Relaxed structures from a DFT study of the Au adatom on Al-terminated fluorite AuAl2(111)

They can include metastable forms and reference structures, such as a clean host or a free molecule. Learned potentials proposed many of the starting structures, and made any amorphous part.

A slab (Al54Au28), relaxed in r2SCAN with the first 27 atoms held:
82
Lattice="6.3768 -11.0449 0 6.3768 11.0449 0 0 0 24" pbc="T T F"
Al 4.251 -7.363 6.5
Al 2.126 -3.682 6.5
Al 6.377 -3.682 6.5
Al 0 0 6.5
Al 4.251 0 6.5
Al 8.502 0 6.5
Al 2.126 3.682 6.5
Al 6.377 3.682 6.5
Al 4.251 7.363 6.5
Au 6.377 -8.591 7.368
Au 4.251 -4.909 7.368
Au 8.502 -4.909 7.368
Au 2.126 -1.227 7.368
Au 6.377 -1.227 7.368
Au 10.628 -1.227 7.368
Au 4.251 2.454 7.368
Au 8.502 2.454 7.368
Au 6.377 6.136 7.368
Al 6.377 -6.136 8.236
Al 4.251 -2.454 8.236
Al 8.502 -2.454 8.236
Al 2.126 1.227 8.236
Al 6.377 1.227 8.236
Al 10.628 1.227 8.236
Al 4.251 4.909 8.236
Al 8.502 4.909 8.236
Al 6.377 8.591 8.236
Al 6.371 -8.587 9.937
Al 8.501 -4.919 9.946
Al 2.124 -1.231 9.937
Al 6.366 -1.221 9.947
Al 10.636 -1.221 9.946
Al 4.254 2.458 9.936
Al 4.248 -4.909 9.951
Al 8.501 2.458 9.951
Al 6.377 6.136 9.951
Au 8.501 -2.453 10.831
Au 2.124 1.229 10.78
Au 6.374 -6.142 10.858
Au 4.243 -2.451 10.859
Au 6.37 1.233 10.858
Au 10.631 1.233 10.858
Au 4.251 4.903 10.859
Au 8.5 4.91 10.864
Au 6.382 8.594 10.859
Al 6.369 -3.684 11.69
Al 0.01 0.008 11.719
Al 4.237 0.008 11.719
Al 8.5 0.008 11.69
Al 2.124 3.669 11.719
Al 6.377 3.684 11.74
Al 10.624 3.684 11.74
Al 4.255 7.361 11.69
Al 8.5 7.362 11.74
Al 2.122 1.229 13.304
Al 6.358 -6.163 13.488
Al 4.215 -2.451 13.489
Al 8.499 -2.453 13.451
Al 6.356 1.257 13.489
Al 10.642 1.257 13.488
Al 4.264 4.882 13.488
Al 8.499 4.911 13.501
Al 6.406 8.594 13.489
Au 8.498 -7.348 14.304
Au 6.368 -3.683 14.272
Au 4.259 -0.005 14.304
Au 8.499 0.008 14.272
Au 12.738 -0.004 14.304
Au 4.254 7.362 14.272
Au 4.25 -7.362 14.358
Au 2.122 -3.678 14.358
Au 6.372 3.682 14.359
Al 8.499 -4.895 14.93
Al 6.384 -1.231 14.931
Al 10.614 -1.231 14.93
Al 4.253 -4.904 14.994
Al 8.499 2.45 14.994
Al 6.368 6.141 14.993
Al 6.353 -8.577 15.167
Al 2.122 -1.247 15.167
Al 4.267 2.468 15.167
Au 2.121 1.23 15.9
